Relaxed point defects in TlPb3HfNb3O13 (R3)

Each is one defect in a periodic cell, named by the atoms that it adds and removes. Nearby atoms may have rearranged, and its site needn't be the most stable one. Unless it was free, the lattice is the bulk crystal's, which may come from another functional.

O in place of one Pb atom (Hf4Nb12O53Pb11Tl4, charge +1, atomic moments summing to 0.9 μB), loosely relaxed in r2SCAN:
84
Lattice="0 8.8149 6.1092 7.6339 -4.4074 6.1092 7.6339 4.4074 -6.1092" pbc="T T T"
O 5.338 3.012 -1.976
O 10.022 3.2 -1.96
O 7.633 7.106 -2.05
O 7.63 2.773 -0.431
O 9.032 5.29 -0.383
O 6.248 5.255 -0.306
Nb 7.723 6.687 -0.244
Nb 9.472 3.214 -0.077
Nb 5.688 3.415 -0.103
Tl 0.012 0.032 0.016
Tl 3.888 6.648 0.11
O 6.203 8.014 0.19
O 5.263 1.371 0.341
O 2.399 1.412 0.356
O 9.995 1.419 0.353
O 12.841 1.398 0.389
O 3.851 3.842 0.354
O 11.453 3.863 0.37
O 9.019 7.99 0.418
O 7.634 10.473 0.392
O 5.349 10.305 1.825
O 3.731 -0.427 1.88
O 11.377 -0.414 1.89
O 6.122 3.446 1.911
O 13.773 3.48 1.902
O 1.569 3.651 1.865
O 9.128 3.685 1.868
O 9.939 10.045 1.933
O 7.522 6.352 2.06
Pb 9.959 7.87 2.665
Pb 7.336 10.896 2.739
Pb 13.298 1.255 2.784
O 6.771 7.301 2.776
Pb 2.06 0.952 2.895
Pb 5.79 1.245 2.864
Pb 11.232 4.344 2.888
Pb 3.738 4.365 2.888
Pb 9.629 0.937 2.972
Hf 7.585 4.32 3.063
O 7.559 8.35 3.155
O 3.865 2.178 3.611
O 11.404 2.193 3.559
O 10.026 -1.229 4.142
O 7.559 2.662 4.138
O 13.86 5.385 4.118
O 11.337 9.352 4.148
O 5.319 -1.417 4.164
O 1.481 5.164 4.183
O 6.117 5.185 4.17
O 9.107 5.188 4.154
O 3.676 9.354 4.153
O 11.438 4.989 5.649
O 12.862 7.483 5.626
O 7.639 -1.632 5.68
O 6.179 0.848 5.692
O 9.061 0.855 5.661
O 3.791 4.956 5.734
O 2.379 7.436 5.689
O 5.234 7.434 5.734
O 10.007 7.455 5.685
Tl 7.612 8.761 5.891
Nb 9.488 -1.196 6.039
Nb 5.671 -0.961 6.026
Nb 5.651 5.412 6.017
Nb 13.278 5.405 5.981
Nb 1.851 5.628 6
Nb 9.472 5.647 6.008
Nb 3.966 8.823 6.001
Nb 11.56 8.829 6.012
Tl 3.858 2.17 6.055
Nb 7.788 2.235 6.057
O 6.226 3.605 6.488
O 9.054 3.607 6.461
O 7.624 6.091 6.453
O 7.589 1.784 7.995
O 9.954 5.691 7.995
O 5.363 5.781 8.037
Hf 7.636 0.047 9.031
Pb 5.908 3.217 9.03
Pb 9.698 3.543 9.044
Pb 7.429 6.568 9.006
Hf 11.43 6.636 9.081
Hf 3.813 6.652 9.092
O 7.689 4.435 9.735

Hf in place of one O atom (Hf5Nb12O51Pb12Tl4, charge +2, atomic moments summing to 1.2 μB), loosely relaxed in r2SCAN:
84
Lattice="0 8.8149 6.1092 7.6339 -4.4074 6.1092 7.6339 4.4074 -6.1092" pbc="T T T"
O 5.242 2.936 -1.981
O 10.091 3.09 -1.982
O 7.553 7.222 -1.978
O 7.626 2.77 -0.529
O 6.207 5.238 -0.539
O 9.055 5.233 -0.541
Nb 9.466 3.193 -0.137
Nb 5.671 3.432 -0.149
Nb 7.771 6.606 -0.144
Nb 11.556 0.05 -0.006
Nb 3.936 0.055 -0.026
Nb 1.9 3.194 -0.011
Nb 13.261 3.375 -0.019
Nb 5.721 9.796 -0.029
Nb 9.457 9.973 0.003
Tl 7.638 -0.043 0.071
Tl 3.778 6.632 0.064
Tl 11.483 6.633 0.062
O 10.027 1.398 0.334
O 3.826 3.842 0.334
O 6.215 8.001 0.343
O 9.058 7.984 0.342
O 2.417 1.387 0.397
O 5.247 1.38 0.355
O 12.866 1.394 0.421
O 11.453 3.842 0.351
O 7.63 10.444 0.411
O 6.146 3.482 1.823
O 9.166 3.61 1.812
O 7.555 6.153 1.816
O 3.804 -0.492 1.888
O 11.277 -0.536 1.852
O 13.792 3.552 1.897
O 1.525 3.705 1.852
O 10.054 10.052 1.877
O 5.294 10.172 1.884
Pb 5.752 1.262 2.848
Pb 9.687 1.002 2.933
Pb 3.687 4.298 2.914
Pb 11.29 4.347 2.862
Hf 7.626 4.417 2.899
Pb 5.859 7.607 2.873
Pb 9.543 7.887 2.939
Pb 2.023 0.865 2.985
Pb 13.5 1.338 2.995
Pb 7.376 11.022 2.977
Pb 7.583 -1.793 3.262
Pb 2.324 7.496 3.292
Pb 13.009 7.484 3.258
O 3.779 2.131 3.59
O 11.511 2.202 3.592
O 7.597 8.878 3.604
O 7.558 2.711 4.094
O 9.134 5.184 4.103
O 6.196 5.322 4.102
O 5.365 -1.452 4.19
O 9.964 -1.343 4.156
O 1.494 5.255 4.17
O 13.838 5.383 4.176
O 3.703 9.289 4.178
O 11.433 9.304 4.165
O 9.094 0.827 5.578
O 3.805 4.935 5.617
O 9.989 7.47 5.589
O 7.653 -1.604 5.68
O 6.193 0.824 5.683
O 11.462 4.969 5.658
O 2.417 7.392 5.68
O 5.25 7.447 5.667
O 12.829 7.443 5.679
Nb 7.707 2.062 5.891
Nb 5.574 5.511 5.921
Nb 9.632 5.649 5.901
O 8.972 3.593 6.47
O 6.291 3.665 6.493
O 7.672 5.938 6.492
Hf 7.681 4.377 7.84
O 7.605 1.933 7.965
O 9.813 5.589 7.96
O 5.474 5.71 7.963
Hf 7.631 0.154 9.064
Hf 11.331 6.529 9.064
Hf 3.933 6.557 9.073
Tl 7.635 4.408 11.944

Hf in place of one O atom (Hf5Nb12O51Pb12Tl4, charge +4), loosely relaxed in r2SCAN:
84
Lattice="0 8.8149 6.1092 7.6339 -4.4074 6.1092 7.6339 4.4074 -6.1092" pbc="T T T"
Tl 7.636 4.409 -5.988
O 5.201 2.92 -1.986
O 10.129 3.057 -1.987
O 7.567 7.264 -1.981
O 7.625 2.772 -0.556
O 6.212 5.241 -0.555
O 9.057 5.228 -0.561
Nb 9.478 3.2 -0.161
Nb 5.685 3.422 -0.173
Nb 7.759 6.599 -0.171
Nb 3.925 0.07 -0.007
Nb 11.528 0.062 0.02
Nb 1.938 3.214 0.028
Nb 13.26 3.354 -0.006
Nb 5.744 9.798 -0.008
Nb 9.46 9.939 0.035
O 5.249 1.384 0.337
O 10.026 1.391 0.328
O 3.823 3.845 0.314
O 11.452 3.842 0.335
O 6.212 7.994 0.332
O 9.058 7.986 0.334
O 2.432 1.392 0.44
O 7.628 10.429 0.446
O 12.852 1.403 0.456
O 6.134 3.478 1.804
O 9.179 3.601 1.795
O 7.57 6.177 1.808
O 11.258 -0.559 1.858
O 3.864 -0.501 1.896
O 13.773 3.6 1.905
O 1.516 3.726 1.862
O 10.088 10.042 1.879
O 5.258 10.119 1.896
Pb 5.759 1.256 2.819
Pb 11.304 4.353 2.827
Pb 5.829 7.617 2.831
Pb 9.68 1.021 2.925
Pb 3.712 4.31 2.933
Hf 7.629 4.417 2.856
Pb 9.5 7.844 2.911
Pb 2.073 0.879 3.034
Pb 13.477 1.368 3.03
Pb 7.367 10.983 3.029
Pb 13.179 7.611 3.434
Pb 7.629 -2.015 3.451
Pb 2.076 7.612 3.481
O 3.84 2.166 3.61
O 11.466 2.231 3.588
O 7.583 8.815 3.605
O 7.606 2.684 4.032
O 9.138 5.24 4.042
O 6.148 5.286 4.042
O 5.407 -1.474 4.188
O 9.905 -1.413 4.161
O 1.47 5.337 4.169
O 13.84 5.424 4.181
O 3.654 9.265 4.18
O 11.524 9.286 4.168
O 9.091 0.804 5.56
O 3.784 4.943 5.577
O 11.47 4.981 5.633
O 5.235 7.45 5.636
O 10.009 7.484 5.562
O 7.65 -1.649 5.73
O 6.196 0.814 5.656
O 2.376 7.418 5.743
O 12.868 7.461 5.733
Nb 7.69 2.039 5.823
Nb 5.557 5.542 5.847
Nb 9.666 5.653 5.831
Tl 3.901 2.25 6.213
Tl 11.361 2.247 6.205
Tl 7.64 8.716 6.212
O 8.973 3.61 6.35
O 6.299 3.655 6.363
O 7.654 5.945 6.361
Hf 7.673 4.391 7.644
O 7.621 2.021 7.944
O 5.54 5.637 7.936
O 9.715 5.573 7.934
Hf 7.624 0.204 9.052
Hf 3.984 6.532 9.06
Hf 11.293 6.501 9.057

Hf in place of one O atom (Hf5Nb12O51Pb12Tl4, charge +6), relaxed in r2SCAN:
84
Lattice="0 8.8149 6.1092 7.6339 -4.4074 6.1092 7.6339 4.4074 -6.1092" pbc="T T T"
Pb 7.599 2.503 -2.684
O 5.338 2.917 -1.953
O 9.881 2.97 -1.992
O 7.33 7.221 -1.912
O 9.183 5.22 -0.714
O 7.636 2.763 -0.448
O 6.241 5.193 -0.441
Nb 7.802 6.378 -0.289
Nb 3.944 0.034 -0.04
Nb 11.46 0.146 0.036
Nb 9.565 3.237 -0.033
Nb 5.616 3.36 -0.031
Tl 3.882 6.666 0.036
Tl 11.437 6.657 0.037
O 8.969 8.005 0.11
O 7.657 10.279 0.106
Tl 7.661 13.166 0.054
Tl 7.64 -0.016 0.155
O 2.412 1.401 0.294
O 3.794 3.842 0.305
O 11.438 3.832 0.28
O 5.223 1.393 0.43
O 12.836 1.404 0.357
O 10.012 1.424 0.488
O 5.809 9.308 1.493
O 7.368 6.756 1.638
Hf 7.838 8.849 1.6
O 9.073 3.905 1.724
O 3.648 -0.554 1.837
O 13.737 3.498 1.802
O 9.707 9.965 1.772
O 11.451 -0.499 1.908
O 1.468 3.505 1.855
O 6.11 3.552 1.896
Pb 2.067 0.984 2.825
Pb 13.345 1.275 2.828
Pb 3.746 4.303 2.839
Pb 11.381 4.35 2.903
Hf 11.296 10.904 2.915
Pb 5.78 1.231 2.964
Hf 7.601 4.414 3.036
Hf 11.344 -2.153 3.112
Pb 9.599 0.989 3.107
Pb 5.443 7.543 3.267
O 3.833 2.172 3.536
Pb 9.863 7.533 3.46
O 11.437 2.211 3.593
O 7.697 8.824 3.62
O 1.533 5.263 3.947
O 13.728 5.333 4.006
O 5.196 -1.485 4.1
O 9.929 -1.314 4.108
O 7.656 2.741 4.076
O 9.084 5.306 4.142
O 6.21 5.379 4.14
O 3.877 9.306 4.141
O 11.302 9.283 4.196
O 6.214 0.827 5.541
O 11.465 4.986 5.513
O 2.398 7.474 5.522
O 7.599 -1.66 5.592
O 9.077 0.823 5.626
O 3.867 4.974 5.553
Nb 2.071 5.635 5.731
O 10.012 7.422 5.699
O 5.273 7.456 5.719
O 12.881 7.518 5.742
Nb 13.229 5.704 5.798
Nb 5.673 -0.995 5.923
Nb 7.739 2.162 5.999
Nb 9.426 -1.213 6.067
Nb 5.795 5.434 6.067
Nb 9.506 5.5 6.094
O 6.248 3.594 6.407
O 9.075 3.565 6.41
O 7.66 6.004 6.532
O 7.545 1.754 7.918
O 10.145 5.626 7.94
O 5.243 5.68 7.972
Pb 5.817 3.306 8.875
Hf 7.573 0.009 9.003
Pb 9.505 3.434 9.005
Pb 7.373 6.59 9.133
O 7.6 4.414 9.667

Hf in place of one O atom (Hf5Nb12O51Pb12Tl4, charge +3, atomic moments summing to 0.6 μB), loosely relaxed in r2SCAN:
84
Lattice="0 8.8149 6.1092 7.6339 -4.4074 6.1092 7.6339 4.4074 -6.1092" pbc="T T T"
O 5.215 2.935 -1.982
O 10.103 3.071 -1.985
O 7.549 7.244 -1.978
O 9.056 5.231 -0.553
O 7.623 2.768 -0.548
O 6.209 5.237 -0.544
Nb 9.468 3.205 -0.15
Nb 5.684 3.425 -0.161
Nb 7.769 6.613 -0.155
Nb 3.921 0.063 -0.031
Nb 11.533 0.067 0.015
Nb 1.931 3.214 0.022
Nb 13.256 3.37 -0.005
Nb 5.739 9.804 -0.012
Nb 9.464 9.974 0.004
O 5.245 1.377 0.341
O 10.022 1.397 0.333
O 3.822 3.842 0.324
O 11.446 3.846 0.342
O 6.216 8.001 0.34
O 9.057 7.989 0.337
O 2.424 1.389 0.42
O 12.859 1.403 0.44
O 7.63 10.442 0.429
O 6.143 3.467 1.812
O 9.171 3.604 1.803
O 7.565 6.16 1.81
O 3.83 -0.493 1.888
O 11.267 -0.535 1.863
O 13.768 3.586 1.907
O 1.506 3.714 1.859
O 5.268 10.148 1.892
O 10.07 10.051 1.871
Pb 5.743 1.244 2.825
Pb 11.302 4.358 2.84
Pb 9.669 1.015 2.928
Pb 3.704 4.305 2.944
Hf 7.626 4.414 2.875
Pb 5.847 7.615 2.858
Pb 9.525 7.871 2.92
Pb 2.045 0.873 3.009
Pb 13.485 1.352 3.013
Pb 7.374 11.002 3.014
Pb 2.309 7.5 3.283
Pb 7.588 -1.977 3.432
Pb 13.077 7.594 3.367
O 3.817 2.126 3.606
O 11.471 2.218 3.559
O 7.608 8.849 3.623
O 7.595 2.697 4.068
O 9.128 5.22 4.073
O 6.163 5.291 4.066
O 5.379 -1.453 4.188
O 9.914 -1.392 4.161
O 1.481 5.283 4.168
O 13.833 5.415 4.183
O 3.688 9.285 4.173
O 11.479 9.307 4.17
O 9.094 0.811 5.571
O 3.796 4.933 5.592
O 11.467 4.974 5.646
O 5.242 7.443 5.649
O 10.004 7.479 5.577
O 7.644 -1.623 5.719
O 6.196 0.819 5.672
O 2.401 7.403 5.684
O 12.841 7.457 5.712
Nb 7.698 2.05 5.859
Nb 5.569 5.527 5.882
Nb 9.658 5.651 5.861
Tl 3.876 2.242 6.199
Tl 11.408 2.229 6.167
Tl 7.639 8.727 6.209
O 8.989 3.594 6.417
O 6.308 3.655 6.43
O 7.664 5.932 6.418
Hf 7.694 4.383 7.734
O 9.753 5.598 7.946
O 5.497 5.675 7.943
O 7.613 1.986 7.962
Hf 7.616 0.19 9.066
Hf 11.303 6.524 9.062
Hf 3.951 6.551 9.058
Tl 7.641 4.396 12.151

Hf in place of one O atom (Hf5Nb12O51Pb12Tl4, charge +5, atomic moments summing to 0.5 μB), loosely relaxed in r2SCAN:
84
Lattice="0 8.8149 6.1092 7.6339 -4.4074 6.1092 7.6339 4.4074 -6.1092" pbc="T T T"
O 5.174 2.911 -1.969
O 10.153 3.029 -1.975
O 7.574 7.288 -1.972
O 7.623 2.774 -0.554
O 9.055 5.223 -0.561
O 6.212 5.242 -0.549
Nb 9.477 3.203 -0.174
Nb 5.681 3.424 -0.181
Nb 7.763 6.613 -0.18
Nb 3.906 0.07 0.002
Nb 11.529 0.061 0.035
Nb 1.92 3.227 0.04
Nb 13.267 3.371 0.01
Nb 5.725 9.808 0.008
Nb 9.461 9.962 0.036
O 10.031 1.391 0.344
O 3.822 3.839 0.343
O 11.452 3.843 0.347
O 2.41 1.387 0.448
O 5.236 1.382 0.356
O 6.22 8 0.35
O 9.051 7.995 0.352
O 12.865 1.399 0.46
O 7.624 10.449 0.453
O 6.126 3.472 1.818
O 9.188 3.582 1.808
O 7.579 6.18 1.818
O 11.259 -0.576 1.862
O 3.849 -0.524 1.902
O 13.786 3.596 1.922
O 1.501 3.75 1.867
O 10.119 10.046 1.871
O 5.248 10.134 1.911
Pb 5.758 1.248 2.782
Pb 11.296 4.345 2.806
Hf 7.634 4.413 2.836
Pb 5.855 7.61 2.797
Pb 9.705 1.063 2.893
Pb 3.737 4.259 2.883
Pb 9.478 7.857 2.88
Pb 2.07 0.837 3.009
Pb 13.514 1.384 2.999
Pb 7.328 11.003 3.002
Pb 7.633 -1.792 3.391
Pb 2.338 7.455 3.351
Pb 12.97 7.489 3.374
O 3.84 2.132 3.568
O 11.493 2.237 3.565
O 7.579 8.828 3.566
O 7.607 2.675 4.028
O 9.14 5.23 4.048
O 6.153 5.289 4.038
O 5.408 -1.426 4.191
O 9.913 -1.383 4.176
O 1.487 5.31 4.181
O 13.795 5.394 4.187
O 3.691 9.247 4.183
O 11.496 9.276 4.178
O 9.083 0.825 5.599
O 3.798 4.952 5.608
O 10.008 7.457 5.609
O 7.651 -1.63 5.706
O 11.448 4.977 5.704
O 2.373 7.417 5.685
O 5.227 7.43 5.699
O 12.859 7.453 5.703
O 6.218 0.835 5.757
Nb 7.702 2.095 5.818
Nb 5.579 5.527 5.829
Nb 9.623 5.63 5.837
Tl 3.882 2.247 6.163
Tl 11.391 2.236 6.154
Tl 7.64 8.734 6.16
O 8.951 3.621 6.373
O 6.298 3.652 6.362
O 7.648 5.944 6.365
Hf 7.623 4.41 7.715
O 5.662 5.552 8.039
O 7.631 2.171 8.088
O 9.605 5.508 8.052
Hf 7.623 0.24 9.074
Hf 4.013 6.51 9.076
Hf 11.26 6.49 9.076
Tl 7.638 4.407 12.07

Hf in place of one Tl atom (Hf5Nb12O52Pb12Tl3, charge +3), loosely relaxed in r2SCAN:
84
Lattice="0 8.8149 6.1092 7.6339 -4.4074 6.1092 7.6339 4.4074 -6.1092" pbc="T T T"
O 5.309 2.909 -1.98
O 10.019 3.068 -1.981
O 7.476 7.215 -1.99
Hf 7.646 11.606 -1.042
O 6.203 5.195 -0.553
O 9.042 5.218 -0.525
O 7.633 2.724 -0.411
Nb 7.734 6.52 -0.165
Nb 3.81 0.058 -0.064
Nb 9.513 3.124 -0.103
Nb 5.671 3.378 -0.143
Tl 7.604 0.031 0.114
Nb 5.599 9.677 0.059
O 9.032 8.012 0.157
O 5.144 1.344 0.302
O 10.099 1.37 0.33
O 3.831 3.835 0.339
O 11.45 3.871 0.314
O 6.134 7.921 0.317
O 2.367 1.444 0.429
O 12.871 1.457 0.413
O 7.597 10.359 0.566
O 3.678 -0.545 1.845
O 11.375 -0.524 1.833
O 7.544 6.154 1.789
O 6.086 3.481 1.862
O 9.201 3.585 1.855
O 13.732 3.617 1.903
O 1.534 3.742 1.911
O 10.02 10.015 1.939
O 5.266 10.098 1.922
Pb 3.801 4.284 2.768
Pb 11.277 4.347 2.825
Pb 2.019 0.898 2.866
Pb 9.705 0.972 2.863
Pb 5.83 1.241 2.943
Pb 13.505 1.336 2.875
Hf 7.643 4.405 2.905
Pb 5.886 7.553 2.959
Pb 7.494 10.931 2.963
Pb 9.634 7.775 3.17
O 3.823 2.139 3.494
O 11.499 2.195 3.502
O 7.661 8.765 3.683
O 7.524 2.714 4.063
O 9.107 5.277 4.086
O 6.212 5.363 4.082
O 5.376 -1.439 4.15
O 9.958 -1.294 4.168
O 1.227 5.655 4.235
O 3.538 9.276 4.15
O 11.486 9.268 4.172
O 13.981 5.653 4.3
O 6.151 0.873 5.56
O 9.05 0.861 5.635
O 3.825 5.013 5.608
O 11.438 4.975 5.613
O 5.114 7.439 5.64
O 10.107 7.444 5.584
O 7.616 -1.614 5.692
O 1.931 7.477 5.809
O 13.292 7.588 5.807
Nb 5.678 -0.917 6.04
Tl 11.425 2.131 6.016
Tl 3.772 2.161 6.004
Nb 7.752 2.234 5.951
Nb 5.799 5.557 5.967
Nb 9.51 5.662 5.966
Nb 9.442 -1.174 6.07
Nb 11.776 8.828 6.06
Nb 2.075 5.415 6.172
O 9.022 3.632 6.369
O 6.214 3.682 6.356
O 7.644 6.142 6.376
O 7.445 1.774 7.876
O 9.937 5.68 7.94
O 5.39 5.722 7.991
Pb 5.63 3.315 8.595
Pb 9.778 3.478 8.745
Hf 7.625 0.116 9.09
Hf 3.88 6.595 9.131
Hf 11.376 6.605 9.127
Pb 7.493 6.501 9.28
O 7.635 4.175 9.676

Hf in place of one Pb atom (Hf5Nb12O52Pb11Tl4, charge +2), loosely relaxed in r2SCAN:
84
Lattice="0 8.8149 6.1092 7.6339 -4.4074 6.1092 7.6339 4.4074 -6.1092" pbc="T T T"
O 5.374 2.938 -2.019
O 9.987 3.041 -1.993
O 7.556 7.153 -2.027
O 7.641 2.718 -0.468
O 6.249 5.232 -0.454
O 9.09 5.217 -0.541
Nb 7.835 6.614 -0.228
Nb 9.466 3.164 -0.103
Nb 5.653 3.445 -0.128
Nb 11.557 0.017 -0.025
Nb 3.905 0.052 -0.04
Tl 3.794 6.61 0.041
Tl 7.629 -0.023 0.062
O 11.456 3.814 0.311
O 3.829 3.879 0.266
O 9.115 7.952 0.258
O 12.866 1.348 0.376
O 2.366 1.433 0.419
O 5.193 1.421 0.372
O 10.049 1.369 0.36
O 7.641 10.392 0.434
O 6.258 7.907 0.532
O 13.786 3.472 1.849
O 1.536 3.715 1.821
O 9.12 3.697 1.813
O 3.724 -0.451 1.92
O 11.34 -0.499 1.924
O 6.139 3.533 1.852
O 7.636 6.284 1.857
O 10.043 9.967 1.871
O 5.408 9.659 2.143
Hf 6.294 7.616 2.577
Pb 2.044 0.941 2.915
Pb 13.391 1.29 2.864
Pb 5.778 1.363 2.862
Pb 11.225 4.322 2.889
Pb 3.581 4.406 2.894
Hf 7.61 4.49 2.928
Pb 9.828 7.84 2.907
Pb 7.477 10.933 2.948
Pb 9.668 0.854 2.986
Hf 3.846 10.924 2.982
O 3.8 2.234 3.546
O 7.684 8.638 3.456
O 11.424 2.17 3.6
O 6.126 5.855 3.855
O 5.364 -1.514 4.13
O 10.049 -1.338 4.134
O 7.454 2.831 4.12
O 9.154 5.14 4.121
O 1.472 5.228 4.13
O 13.836 5.254 4.222
O 3.575 9.31 4.203
O 11.455 9.263 4.16
O 3.855 5.032 5.53
O 7.643 -1.642 5.623
O 6.179 0.83 5.616
O 9.033 0.87 5.551
O 10.043 7.414 5.608
O 11.481 4.913 5.673
O 5.249 7.546 5.729
O 2.357 7.426 5.756
Nb 5.646 5.551 5.909
Nb 9.469 -1.204 6.007
Nb 5.661 -0.967 5.996
Nb 7.749 2.245 5.955
Nb 13.285 5.401 6.018
Nb 1.833 5.618 6.016
Nb 9.478 5.621 5.996
O 12.858 7.321 5.998
Tl 3.852 2.222 6.071
O 6.215 3.726 6.337
O 9.046 3.57 6.445
O 7.653 6.081 6.356
O 7.466 1.799 7.926
O 10.002 5.651 7.943
O 5.359 5.804 7.887
Pb 5.849 3.351 8.776
Hf 7.614 0.072 9.022
Pb 9.591 3.517 9.006
Hf 3.824 6.595 9.079
Pb 7.442 6.639 9.052
O 7.62 4.469 9.616
Tl 7.628 4.4 12.202

Nb in place of one O atom (Hf4Nb13O51Pb12Tl4, charge +1), loosely relaxed in r2SCAN:
84
Lattice="0 8.8149 6.1092 7.6339 -4.4074 6.1092 7.6339 4.4074 -6.1092" pbc="T T T"
O 5.283 2.933 -1.972
O 10.08 3.091 -1.98
O 7.542 7.184 -1.971
O 7.638 2.766 -0.519
O 6.206 5.232 -0.502
O 9.055 5.231 -0.515
Nb 9.468 3.193 -0.124
Nb 5.668 3.437 -0.116
Nb 7.776 6.611 -0.12
Tl 7.641 0.006 0.031
Nb 11.57 0.032 -0.028
Nb 3.923 0.06 -0.033
Nb 1.875 3.199 -0.028
Nb 13.272 3.376 -0.038
Tl 3.826 6.602 0.021
Tl 11.444 6.61 0.03
Nb 5.713 9.807 -0.036
Nb 9.462 10.011 -0.025
O 10.033 1.398 0.344
O 3.832 3.839 0.339
O 11.462 3.838 0.349
O 2.406 1.387 0.389
O 5.239 1.374 0.364
O 12.877 1.383 0.4
O 6.221 8.007 0.357
O 9.051 7.982 0.357
O 7.634 10.456 0.387
O 6.18 3.464 1.832
O 9.172 3.605 1.829
O 7.558 6.147 1.839
O 3.775 -0.499 1.885
O 11.309 -0.508 1.865
O 13.802 3.518 1.892
O 1.531 3.675 1.862
O 10.051 10.043 1.865
O 5.31 10.182 1.89
Pb 9.693 0.999 2.921
Pb 5.75 1.273 2.873
Pb 3.639 4.332 2.95
Pb 11.294 4.343 2.873
Hf 7.64 4.413 2.928
Pb 5.85 7.625 2.868
Pb 9.551 7.889 2.916
Pb 2.018 0.873 2.961
Pb 13.5 1.311 2.955
Pb 7.385 11.042 2.972
Pb 7.596 -1.825 3.164
Pb 13.047 7.49 3.165
Pb 2.271 7.558 3.175
O 3.761 2.134 3.579
O 11.53 2.189 3.562
O 7.605 8.895 3.578
O 7.547 2.721 4.133
O 9.142 5.164 4.138
O 6.207 5.318 4.126
O 5.359 -1.457 4.181
O 9.995 -1.307 4.163
O 1.51 5.195 4.17
O 13.834 5.354 4.177
O 3.701 9.305 4.18
O 11.4 9.31 4.168
O 9.08 0.835 5.623
O 3.813 4.941 5.616
O 9.998 7.452 5.629
O 7.655 -1.609 5.671
O 6.198 0.82 5.681
O 11.461 4.966 5.674
O 2.404 7.4 5.67
O 5.238 7.445 5.675
O 12.838 7.436 5.678
Nb 7.704 2.09 5.947
Nb 5.584 5.516 5.94
Nb 9.615 5.636 5.955
O 6.255 3.642 6.515
O 8.99 3.59 6.525
O 7.661 5.984 6.511
Nb 7.636 4.404 7.888
O 7.571 1.878 7.992
O 9.855 5.623 7.991
O 5.468 5.713 7.985
Hf 7.628 0.107 9.079
Hf 3.911 6.56 9.078
Hf 11.369 6.563 9.082
Tl 7.632 4.41 11.799

Nb in place of one O atom (Hf4Nb13O51Pb12Tl4, charge +3, atomic moments summing to 1.6 μB), loosely relaxed in r2SCAN:
84
Lattice="0 8.8149 6.1092 7.6339 -4.4074 6.1092 7.6339 4.4074 -6.1092" pbc="T T T"
O 5.249 2.931 -1.993
O 10.1 3.07 -2
O 7.548 7.211 -1.993
O 7.631 2.768 -0.555
O 9.061 5.228 -0.553
O 6.196 5.243 -0.55
Nb 9.474 3.191 -0.158
Nb 5.678 3.442 -0.155
Nb 7.782 6.614 -0.153
Nb 11.551 0.042 -0.026
Nb 3.915 0.08 -0.037
Nb 1.904 3.211 -0.02
Nb 13.265 3.355 -0.041
Nb 5.744 9.806 -0.034
Nb 9.468 9.993 -0.026
O 5.239 1.38 0.336
O 10.029 1.39 0.315
O 3.825 3.841 0.309
O 11.457 3.836 0.325
O 6.223 8.002 0.336
O 9.057 7.985 0.318
O 2.413 1.391 0.399
O 12.866 1.388 0.401
O 7.635 10.447 0.399
O 11.284 -0.533 1.839
O 6.161 3.464 1.805
O 9.182 3.596 1.803
O 1.522 3.695 1.846
O 7.561 6.156 1.81
O 10.077 10.038 1.844
O 3.805 -0.503 1.867
O 13.784 3.547 1.881
O 5.293 10.158 1.877
Pb 5.75 1.276 2.827
Pb 11.301 4.342 2.832
Pb 5.859 7.615 2.831
Pb 9.695 1.015 2.91
Pb 3.656 4.314 2.929
Hf 7.64 4.41 2.884
Pb 9.539 7.888 2.911
Pb 2.037 0.87 2.989
Pb 13.496 1.338 2.998
Pb 7.377 11.017 2.998
Pb 7.613 -1.861 3.262
Pb 13.076 7.507 3.256
Pb 2.226 7.578 3.256
O 3.797 2.152 3.584
O 11.494 2.214 3.579
O 7.6 8.851 3.586
O 9.952 -1.354 4.142
O 7.571 2.706 4.082
O 9.138 5.182 4.093
O 1.494 5.26 4.145
O 6.189 5.304 4.077
O 11.45 9.289 4.141
O 5.379 -1.462 4.163
O 13.835 5.379 4.163
O 3.675 9.288 4.159
O 9.088 0.823 5.576
O 3.798 4.945 5.567
O 11.47 4.973 5.648
O 5.229 7.45 5.64
O 10.001 7.463 5.573
O 7.654 -1.632 5.663
O 6.196 0.813 5.66
O 2.378 7.414 5.657
O 12.859 7.45 5.667
Nb 7.69 2.055 5.88
Nb 5.565 5.544 5.873
Nb 9.657 5.636 5.885
Tl 3.858 2.226 6.165
Tl 11.413 2.223 6.162
Tl 7.642 8.764 6.166
O 6.266 3.647 6.442
O 7.654 5.968 6.435
O 8.968 3.605 6.45
Nb 7.626 4.413 7.765
O 5.505 5.67 7.948
O 7.59 1.936 7.959
O 9.789 5.61 7.955
Hf 7.622 0.142 9.054
Hf 3.945 6.547 9.053
Hf 11.341 6.541 9.058
Tl 7.63 4.417 12.098
